Relaxed crystal structures

Ti3Ga (Pm-3n), relaxed in PBE:
{"group": "Pm-3n", "cell": {"a": 5.075}, "sites": [["Ga", "2a", 0, 0, 0], ["Ti", "6c", 0.25, 0, 0.5]]}

Ti2Ga (I4/mcm), relaxed in PBE:
{"group": "I4/mcm", "cell": {"a": 6.282, "c": 5.079}, "sites": [["Ga", "4a", 0, 0, 0.25], ["Ti", "8h", 0.1499, 0.6499, 0]]}

Ti4Ga (I4/m), relaxed in PBE:
{"group": "I4/m", "cell": {"a": 6.515, "c": 3.925}, "sites": [["Ga", "2a", 0, 0, 0], ["Ti", "8h", 0.1946, 0.3884, 0]]}

Ti5Ga (P-6m2), relaxed in PBE:
{"group": "P-6m2", "cell": {"a": 4.552, "c": 5.648}, "sites": [["Ti", "2g", 0, 0, 0.2539], ["Ga", "1c", "1/3", "2/3", 0], ["Ti", "1d", "1/3", "2/3", 0.5], ["Ti", "1e", "2/3", "1/3", 0], ["Ti", "1f", "2/3", "1/3", 0.5]]}
